Relaxed surfaces of Ta5CrWC5 (Cmmm)

Miller indices refer to the conventional cell with roughly a = 4.5 Å, b = 28.3 Å, c = 4.5 Å. A slab's termination, or an adsorbate's site, needn't be the most stable one. Unless it was free, the lattice is the bulk crystal's, which may come from another functional.

A (010) slab (20 C, 4 Cr, 20 Ta and 4 W atoms, net moment 0.4 μB), relaxed in r2SCAN with the first 24 atoms held:
48
Lattice="4.4555 0 0 0 4.463 0 0 0 40.9647" pbc="T T F"
C 2.228 0 6.148
C 0 2.232 6.126
Ta 0 0 6.331
Ta 2.228 2.232 6.33
C 0 0 8.415
C 2.228 2.232 8.415
Ta 2.228 0 8.468
Ta 0 2.232 8.462
Ta 0 0 10.631
C 2.228 0 10.581
C 0 2.232 10.646
Ta 2.228 2.232 10.644
W 2.228 0 12.637
Cr 0 2.232 12.635
Cr 0 0 13.913
W 2.228 2.232 13.911
C 0 0 15.902
Ta 2.228 0 15.904
Ta 0 2.232 15.917
C 2.228 2.232 15.967
Ta 0 0 18.109
C 2.228 0 18.116
C 0 2.232 18.117
Ta 2.228 2.232 18.107
C 0 0 20.349
Ta 2.228 0 20.341
Ta 0 2.232 20.343
C 2.228 2.232 20.349
Ta 0 0 22.587
C 2.228 0 22.579
C 0 2.232 22.578
Ta 2.228 2.232 22.587
C 2.228 2.232 24.725
C 0 0 24.788
Ta 2.228 0 24.796
Ta 0 2.232 24.783
Cr 0 0 26.771
W 2.228 2.232 26.782
W 2.228 0 28.076
Cr 0 2.232 28.08
Ta 0 0 29.968
Ta 2.228 2.232 29.976
C 0 2.232 30.092
C 2.228 0 30.156
Ta 0 2.232 32.129
Ta 2.228 0 32.155
C 0 0 32.309
C 2.228 2.232 32.299

A (010) slab (20 C, 4 Cr, 20 Ta and 4 W atoms, net moment 0.4 μB), relaxed in r2SCAN with the first 24 atoms held:
48
Lattice="4.4555 0 0 0 4.463 0 0 0 40.9647" pbc="T T F"
C 0 0 6.171
C 2.228 2.232 6.179
Ta 2.228 0 6.325
Ta 0 2.232 6.35
C 2.228 0 8.324
C 0 2.232 8.389
Ta 0 0 8.507
Ta 2.228 2.232 8.499
W 2.228 0 10.406
Cr 0 2.232 10.403
Cr 0 0 11.682
W 2.228 2.232 11.679
C 0 0 13.671
Ta 2.228 0 13.673
Ta 0 2.232 13.685
C 2.228 2.232 13.736
Ta 0 0 15.878
C 2.228 0 15.884
C 0 2.232 15.885
Ta 2.228 2.232 15.876
C 0 0 18.117
Ta 2.228 0 18.117
Ta 0 2.232 18.117
C 2.228 2.232 18.117
Ta 0 0 20.349
C 0 2.232 20.349
C 2.228 0 20.351
Ta 2.228 2.232 20.352
Ta 0 2.232 22.546
C 2.228 2.232 22.497
C 0 0 22.564
Ta 2.228 0 22.56
Cr 0 0 24.563
W 2.228 2.232 24.559
W 2.228 0 25.819
Cr 0 2.232 25.819
C 0 2.232 27.804
Ta 2.228 2.232 27.847
Ta 0 0 27.86
C 2.228 0 27.866
Ta 2.228 0 29.994
Ta 0 2.232 30.004
C 0 0 30.055
C 2.228 2.232 30.055
Ta 0 0 32.134
Ta 2.228 2.232 32.135
C 2.228 0 32.32
C 0 2.232 32.339

A (010) slab with H added as an adsorbate (40 C, 8 Cr, 1 H, 40 Ta and 8 W atoms, net moment 1.1 μB), relaxed in r2SCAN with the first 48 atoms held:
97
Lattice="4.4555 4.463 0 -4.4555 4.463 0 0 0 40.9647" pbc="T T F"
C 0 0 6.171
C -2.228 2.232 6.179
C 2.228 2.232 6.179
C 0 4.463 6.171
Ta -2.228 4.463 6.325
Ta 2.228 4.463 6.325
Ta 0 2.232 6.35
Ta 0 6.695 6.35
C -2.228 4.463 8.324
C 2.228 4.463 8.324
C 0 2.232 8.389
C 0 6.695 8.389
Ta 0 0 8.507
Ta -2.228 2.232 8.499
Ta 2.228 2.232 8.499
Ta 0 4.463 8.507
Cr 0 2.232 10.403
W -2.228 4.463 10.406
W 2.228 4.463 10.406
Cr 0 6.695 10.403
Cr 0 0 11.682
W -2.228 2.232 11.679
W 2.228 2.232 11.679
Cr 0 4.463 11.682
C 0 0 13.671
C -2.228 2.232 13.736
Ta 0 2.232 13.685
C 2.228 2.232 13.736
Ta -2.228 4.463 13.673
C 0 4.463 13.671
Ta 2.228 4.463 13.673
Ta 0 6.695 13.685
Ta 0 0 15.878
Ta -2.228 2.232 15.876
C 0 2.232 15.885
Ta 2.228 2.232 15.876
C -2.228 4.463 15.884
Ta 0 4.463 15.878
C 2.228 4.463 15.884
C 0 6.695 15.885
C 0 0 18.117
C -2.228 2.232 18.117
Ta 0 2.232 18.117
C 2.228 2.232 18.117
Ta -2.228 4.463 18.117
C 0 4.463 18.117
Ta 2.228 4.463 18.117
Ta 0 6.695 18.117
Ta 0 0 20.356
Ta -2.228 2.232 20.361
C 0 2.232 20.355
Ta 2.228 2.232 20.359
C -2.228 4.463 20.357
Ta 0 4.463 20.356
C 2.228 4.463 20.357
C 0 6.695 20.355
C -2.228 2.232 22.498
C 2.228 2.232 22.504
C 0 0 22.57
Ta 0.002 2.232 22.557
Ta -2.228 4.464 22.575
C 0 4.463 22.57
Ta 2.228 4.462 22.575
Ta -0.002 6.695 22.557
Cr 0 0 24.561
W -2.228 2.232 24.555
W 2.228 2.232 24.568
Cr 0 4.463 24.561
Cr -0.006 2.232 25.839
W -2.228 4.455 25.836
W 2.228 4.471 25.836
Cr 0.006 6.695 25.839
C 0 2.232 27.813
Ta 2.228 2.232 27.811
C 0 6.695 27.813
Ta 0 0 27.873
Ta -2.228 2.232 27.861
C -2.228 4.464 27.88
Ta 0 4.463 27.873
C 2.228 4.462 27.88
Ta 0.08 2.232 30.013
C 2.228 2.232 30.047
Ta 2.228 4.377 30.005
Ta -2.228 4.549 30.005
Ta -0.08 6.695 30.013
C 0 0 30.071
C -2.228 2.232 30.065
C 0 4.463 30.071
Ta -2.228 2.232 32.099
Ta 0 0 32.151
Ta 0 4.463 32.151
C -0.012 2.232 32.326
C -2.228 4.453 32.313
C 2.228 4.474 32.313
C 0.012 6.695 32.326
Ta 2.228 2.232 32.385
H 2.228 2.232 34.179

A (010) slab with S added as an adsorbate (40 C, 8 Cr, 1 S, 40 Ta and 8 W atoms, net moment 1.7 μB), relaxed in r2SCAN with the first 48 atoms held:
97
Lattice="4.4555 4.463 0 -4.4555 4.463 0 0 0 40.9647" pbc="T T F"
C 0 0 6.171
C -2.228 2.232 6.179
C 2.228 2.232 6.179
C 0 4.463 6.171
Ta -2.228 4.463 6.325
Ta 2.228 4.463 6.325
Ta 0 2.232 6.35
Ta 0 6.695 6.35
C -2.228 4.463 8.324
C 2.228 4.463 8.324
C 0 2.232 8.389
C 0 6.695 8.389
Ta 0 0 8.507
Ta -2.228 2.232 8.499
Ta 2.228 2.232 8.499
Ta 0 4.463 8.507
Cr 0 2.232 10.403
W -2.228 4.463 10.406
W 2.228 4.463 10.406
Cr 0 6.695 10.403
Cr 0 0 11.682
W -2.228 2.232 11.679
W 2.228 2.232 11.679
Cr 0 4.463 11.682
C 0 0 13.671
C -2.228 2.232 13.736
Ta 0 2.232 13.685
C 2.228 2.232 13.736
Ta -2.228 4.463 13.673
C 0 4.463 13.671
Ta 2.228 4.463 13.673
Ta 0 6.695 13.685
Ta 0 0 15.878
Ta -2.228 2.232 15.876
C 0 2.232 15.885
Ta 2.228 2.232 15.876
C -2.228 4.463 15.884
Ta 0 4.463 15.878
C 2.228 4.463 15.884
C 0 6.695 15.885
C 0 0 18.117
C -2.228 2.232 18.117
Ta 0 2.232 18.117
C 2.228 2.232 18.117
Ta -2.228 4.463 18.117
C 0 4.463 18.117
Ta 2.228 4.463 18.117
Ta 0 6.695 18.117
Ta 0 0 20.357
Ta -2.228 2.232 20.36
C 0.001 2.232 20.354
Ta 2.228 2.232 20.361
C -2.228 4.464 20.355
Ta 0 4.463 20.357
C 2.228 4.462 20.355
C -0.001 6.695 20.354
C -2.228 2.232 22.495
C 2.228 2.232 22.5
C 0 0 22.569
Ta 0.002 2.232 22.557
Ta -2.228 4.466 22.575
C 0 4.463 22.569
Ta 2.228 4.46 22.575
Ta -0.002 6.695 22.557
Cr 0 0 24.555
W -2.228 2.232 24.551
W 2.228 2.232 24.562
Cr 0 4.463 24.555
Cr -0.009 2.232 25.841
W -2.228 4.453 25.834
W 2.228 4.473 25.834
Cr 0.009 6.695 25.841
Ta -2.228 2.232 27.837
C 0.002 2.232 27.81
Ta 2.228 2.232 27.754
C -0.002 6.695 27.81
Ta 0 0 27.871
C -2.228 4.467 27.881
Ta 0 4.463 27.871
C 2.228 4.459 27.881
Ta 0.089 2.232 29.993
Ta 2.228 4.363 30
Ta -2.228 4.563 30
Ta -0.089 6.695 29.993
C 0 0 30.061
C -2.228 2.232 30.053
C 2.228 2.232 30.053
C 0 4.463 30.061
Ta 0 0 32.147
Ta -2.228 2.232 32.089
Ta 0 4.463 32.147
C -0.018 2.232 32.283
C -2.228 4.443 32.289
C 2.228 4.483 32.289
C 0.018 6.695 32.283
Ta 2.228 2.232 32.719
S 2.228 2.232 34.898

A (010) slab (40 C, 8 Cr, 40 Ta and 8 W atoms, net moment 0.6 μB), relaxed in r2SCAN with the first 48 atoms held:
96
Lattice="4.4555 4.463 0 -4.4555 4.463 0 0 0 40.9647" pbc="T T F"
C 0 0 6.171
C -2.228 2.232 6.179
C 2.228 2.232 6.179
C 0 4.463 6.171
Ta -2.228 4.463 6.325
Ta 2.228 4.463 6.325
Ta 0 2.232 6.35
Ta 0 6.695 6.35
C -2.228 4.463 8.324
C 2.228 4.463 8.324
C 0 2.232 8.389
C 0 6.695 8.389
Ta 0 0 8.507
Ta -2.228 2.232 8.499
Ta 2.228 2.232 8.499
Ta 0 4.463 8.507
Cr 0 2.232 10.403
W -2.228 4.463 10.406
W 2.228 4.463 10.406
Cr 0 6.695 10.403
Cr 0 0 11.682
W -2.228 2.232 11.679
W 2.228 2.232 11.679
Cr 0 4.463 11.682
C 0 0 13.671
C -2.228 2.232 13.736
Ta 0 2.232 13.685
C 2.228 2.232 13.736
Ta -2.228 4.463 13.673
C 0 4.463 13.671
Ta 2.228 4.463 13.673
Ta 0 6.695 13.685
Ta 0 0 15.878
Ta -2.228 2.232 15.876
C 0 2.232 15.885
Ta 2.228 2.232 15.876
C -2.228 4.463 15.884
Ta 0 4.463 15.878
C 2.228 4.463 15.884
C 0 6.695 15.885
C 0 0 18.117
C -2.228 2.232 18.117
Ta 0 2.232 18.117
C 2.228 2.232 18.117
Ta -2.228 4.463 18.117
C 0 4.463 18.117
Ta 2.228 4.463 18.117
Ta 0 6.695 18.117
Ta 0 0 20.355
Ta -2.228 2.232 20.36
C 0 2.232 20.355
Ta 2.228 2.232 20.358
C -2.228 4.463 20.357
Ta 0 4.463 20.355
C 2.228 4.463 20.357
C 0 6.695 20.355
C -2.228 2.232 22.503
C 2.228 2.232 22.503
C 0 0 22.571
Ta 0 2.232 22.555
Ta -2.228 4.462 22.572
C 0 4.463 22.571
Ta 2.228 4.464 22.572
Ta 0 6.695 22.555
Cr 0 0 24.565
W -2.228 2.232 24.564
W 2.228 2.232 24.564
Cr 0 4.463 24.565
Cr 0 2.232 25.833
W -2.228 4.463 25.832
W 2.228 4.463 25.832
Cr 0 6.695 25.833
C 0 2.232 27.814
C 0 6.695 27.814
Ta 0 0 27.87
Ta -2.228 2.232 27.853
Ta 2.228 2.232 27.856
C -2.228 4.463 27.877
Ta 0 4.463 27.87
C 2.228 4.463 27.877
Ta 0.003 2.232 30.02
Ta -2.228 4.461 30.009
Ta 2.228 4.465 30.009
Ta -0.003 6.695 30.02
C 0 0 30.072
C -2.228 2.232 30.075
C 2.228 2.232 30.072
C 0 4.463 30.072
Ta 0 0 32.155
Ta -2.228 2.232 32.157
Ta 2.228 2.232 32.156
Ta 0 4.463 32.155
C -2.228 4.463 32.336
C 2.228 4.463 32.336
C 0 2.232 32.362
C 0 6.695 32.362
